Relaxed point defects in CdZnSi2P4 (I-4)

Each is one defect in a periodic cell, named by the atoms that it adds and removes. Nearby atoms may have rearranged, and its site needn't be the most stable one. Unless it was free, the lattice is the bulk crystal's, which may come from another functional.

K in place of one Cd atom (Cd5KP24Si12Zn6, charge -1), loosely relaxed in r2SCAN:
48
Lattice="2.7633 -8.29 -5.2562 2.7633 8.29 -5.2562 8.29 -2.7633 5.2562" pbc="T T T"
Zn 5.57 -2.765 -7.867
P 4.241 -4.34 -6.606
P 6.89 -1.2 -6.613
P 4.238 1.177 -6.609
Cd 2.791 -2.767 -5.253
Si 5.557 -5.539 -5.215
Cd 8.34 -2.738 -5.235
Si 5.567 -0.011 -5.24
Cd 2.8 2.743 -5.238
Cd 8.255 2.807 -5.161
P 4.376 -6.854 -3.886
P 6.782 -4.193 -3.888
P 4.364 -1.334 -3.876
P 9.894 -1.319 -3.856
P 4.354 4.192 -3.874
P 12.292 -4.232 -3.824
P 6.754 1.292 -3.826
Zn 8.249 5.491 -2.685
Si 5.543 -8.26 -2.63
Zn 2.824 -5.577 -2.633
Zn 8.282 -5.567 -2.607
Si 5.566 -2.784 -2.613
Si 11.088 -2.809 -2.62
Zn 2.803 -0.042 -2.597
Zn 8.337 -0.013 -2.577
Si 5.546 2.754 -2.608
P 9.097 -8.968 -1.944
P 4.121 -3.998 -1.364
P 9.612 -3.981 -1.359
P 1.536 -1.669 -1.41
P 4.097 1.564 -1.357
P 6.999 3.978 -1.367
P 6.878 -7.017 -1.283
P 7.001 -1.576 -1.339
P 9.65 1.567 -1.347
Si 8.265 -8.247 -0.006
Si 2.782 -2.799 -0.026
Si 8.319 -2.785 0.026
Cd 5.538 -0.004 0.006
Si 8.343 2.813 0.012
P 3.959 -1.457 1.336
P 7.119 1.479 1.313
P 9.544 -7.016 1.359
P 7.144 -4.093 1.428
P 9.532 -1.469 1.402
Si 8.371 -5.576 2.636
Si 8.319 0.054 2.567
K 7.998 -2.445 4.756

K in place of one Cd atom (Cd5KP24Si12Zn6, charge +1), relaxed in r2SCAN:
48
Lattice="2.7633 -8.29 -5.2562 2.7633 8.29 -5.2562 8.29 -2.7633 5.2562" pbc="T T T"
Zn 5.533 -2.748 -7.915
Zn 5.584 2.635 -7.864
P 4.196 -4.31 -6.612
P 6.875 -1.216 -6.633
P 4.209 1.183 -6.557
Cd 8.314 -2.748 -5.262
Si 5.571 5.371 -5.304
Si 5.527 -5.545 -5.244
Cd 2.78 -2.771 -5.209
Si 5.563 -0.029 -5.244
Cd 2.753 2.716 -5.163
Cd 8.351 2.786 -5.12
Si 11.004 -0.022 -4.953
P 4.336 -6.899 -3.936
P 6.731 -4.179 -3.912
P 12.32 -4.141 -3.884
P 4.337 -1.313 -3.86
P 6.791 1.264 -3.859
P 4.353 4.169 -3.861
P 9.792 -1.383 -3.738
Si 5.488 -8.375 -2.756
Zn 8.321 -5.389 -2.674
Zn 8.145 5.464 -2.749
Si 5.534 -2.784 -2.619
Si 11.093 -2.826 -2.567
Zn 2.78 -0.015 -2.579
Si 5.563 2.743 -2.625
Zn 8.283 -0.01 -2.506
Si 11.132 2.7 -2.529
P 8.909 -8.898 -1.748
P 7.293 -7.386 -1.606
P 4.173 -4.109 -1.387
P 1.601 -1.713 -1.384
P 4.09 1.574 -1.38
P 6.985 3.98 -1.366
P 9.614 -3.972 -1.291
P 6.957 -1.596 -1.322
P 9.632 1.548 -1.301
Cd 5.52 0.014 -0.039
Si 8.359 2.857 0.007
Si 8.282 -2.763 0.051
P 3.954 -1.499 1.24
P 7.048 1.573 1.266
P 9.558 -7.001 1.455
P 7.156 -4.098 1.472
P 9.395 -1.423 1.489
Si 8.218 0.202 2.554
K 8.031 -2.433 4.511

K in place of one Cd atom (Cd5KP24Si12Zn6, charge +3), relaxed in r2SCAN:
48
Lattice="2.7633 -8.29 -5.2562 2.7633 8.29 -5.2562 8.29 -2.7633 5.2562" pbc="T T T"
Zn 5.624 -2.91 -7.86
P 6.859 -1.245 -6.693
P 4.231 1.135 -6.668
P 4.256 -4.319 -6.497
Cd 8.291 -2.78 -5.31
Si 5.552 -0.051 -5.296
Cd 2.777 2.684 -5.26
Si 5.599 -5.54 -5.185
Cd 2.824 -2.736 -5.163
K 13.092 -2.697 -5.219
Si 11.055 0.044 -4.987
P 6.806 1.262 -3.962
P 4.346 4.153 -3.97
P 4.394 -6.908 -3.939
P 6.773 -4.156 -3.867
P 9.844 -1.42 -3.866
P 4.347 -1.259 -3.838
P 10.22 -6.319 -3.662
P 11.8 -4.784 -3.569
Si 5.521 -8.386 -2.755
Zn 8.301 -0.038 -2.663
Si 5.573 2.74 -2.74
Zn 2.871 -5.634 -2.647
Si 5.554 -2.726 -2.625
Zn 8.247 -5.356 -2.547
Si 10.965 -2.827 -2.501
Zn 2.76 0.014 -2.534
P 9.072 -8.94 -1.763
P 7.4 -7.445 -1.659
P 9.696 1.476 -1.474
P 6.961 4.003 -1.485
P 4.121 -4 -1.44
P 4.133 1.641 -1.393
P 1.441 -1.527 -1.3
P 7.02 -1.531 -1.341
P 9.57 -3.956 -1.193
Si 8.323 2.737 -0.333
Cd 5.378 -0.077 -0.189
Si 2.748 -2.824 -0.108
Cd 5.502 -5.374 0.111
Si 8.277 -2.688 0.099
P 3.959 -1.524 1.261
P 7.149 -4.075 1.427
P 9.606 -6.971 1.459
P 9.472 -1.386 1.473
Zn 5.475 -2.786 2.49
Si 8.402 -5.512 2.669
Si 8.358 0.145 2.66

K in place of one Cd atom (Cd5KP24Si12Zn6, atomic moments summing to 0.6 μB), relaxed in r2SCAN:
48
Lattice="2.7633 -8.29 -5.2562 2.7633 8.29 -5.2562 8.29 -2.7633 5.2562" pbc="T T T"
Zn 5.551 -2.753 -7.887
P 4.231 -4.317 -6.598
P 6.877 -1.201 -6.624
P 4.236 1.194 -6.59
Si 5.56 5.435 -5.28
Si 5.547 -5.54 -5.22
Cd 2.793 -2.755 -5.227
Cd 8.325 -2.738 -5.249
Si 5.569 -0.01 -5.239
Cd 2.782 2.734 -5.209
Cd 8.349 2.749 -5.198
Si 11.023 0.012 -5.135
P 4.344 -6.869 -3.914
P 6.762 -4.182 -3.895
P 12.307 -4.186 -3.855
P 4.357 -1.311 -3.865
P 4.349 4.184 -3.863
P 9.858 -1.349 -3.813
P 6.779 1.293 -3.848
Si 5.511 -8.296 -2.677
Zn 8.193 5.481 -2.731
Zn 2.826 -5.585 -2.624
Zn 8.301 -5.476 -2.629
Si 5.552 -2.78 -2.612
Si 11.1 -2.808 -2.594
Zn 2.808 -0.002 -2.595
Zn 8.314 -0.014 -2.559
Si 11.129 2.713 -2.586
Si 5.562 2.755 -2.618
P 9.067 -8.963 -1.844
P 7.007 -7.129 -1.39
P 4.159 -4.047 -1.357
P 1.61 -1.712 -1.44
P 4.107 1.576 -1.359
P 6.995 3.983 -1.362
P 9.621 -3.966 -1.328
P 6.984 -1.579 -1.33
P 9.642 1.559 -1.331
Si 8.305 -2.77 0.039
Cd 5.536 0.005 0
Si 8.353 2.833 0.01
P 3.948 -1.464 1.297
P 7.09 1.529 1.305
P 9.546 -6.998 1.393
P 7.141 -4.094 1.44
P 9.474 -1.44 1.443
Si 8.289 0.133 2.57
K 8.049 -2.496 4.61

K in place of one Cd atom (Cd5KP24Si12Zn6, charge +2, atomic moments summing to 0.5 μB), loosely relaxed in r2SCAN:
48
Lattice="2.7633 -8.29 -5.2562 2.7633 8.29 -5.2562 8.29 -2.7633 5.2562" pbc="T T T"
Zn 5.631 -2.894 -7.856
P 6.843 -1.23 -6.686
P 4.238 1.128 -6.701
P 4.296 -4.314 -6.494
Cd 8.293 -2.768 -5.311
Si 5.538 -0.041 -5.284
Cd 2.803 2.701 -5.306
Si 5.614 -5.531 -5.166
Cd 2.823 -2.74 -5.169
Si 11.06 0.054 -5.186
K 13.103 -2.755 -5.147
P 4.37 -6.888 -3.959
P 4.343 4.164 -3.968
P 6.795 -4.151 -3.855
P 9.893 -1.401 -3.937
P 6.779 1.278 -3.947
P 4.347 -1.272 -3.834
P 10.233 -6.382 -3.626
P 11.783 -4.811 -3.565
Si 5.509 -8.303 -2.686
Zn 2.864 -5.581 -2.672
Zn 8.319 -0.054 -2.707
Si 5.561 2.74 -2.726
Si 5.557 -2.732 -2.607
Zn 8.222 -5.425 -2.517
Si 10.952 -2.822 -2.532
Zn 2.772 0.006 -2.532
P 9.272 -9.064 -1.789
P 9.691 1.477 -1.499
P 6.961 3.991 -1.475
P 6.997 -7.13 -1.401
P 4.117 -3.98 -1.4
P 4.14 1.628 -1.368
P 1.425 -1.533 -1.32
P 7.03 -1.52 -1.337
P 9.57 -3.962 -1.22
Si 8.308 2.704 -0.32
Si 2.748 -2.781 -0.079
Cd 5.402 -0.075 -0.121
Cd 5.549 -5.491 0
Si 8.285 -2.705 0.094
P 3.946 -1.486 1.33
P 9.567 -6.987 1.39
P 7.12 -4.09 1.394
P 9.542 -1.408 1.424
Zn 5.506 -2.788 2.514
Si 8.391 -5.515 2.621
Si 8.442 0.077 2.682
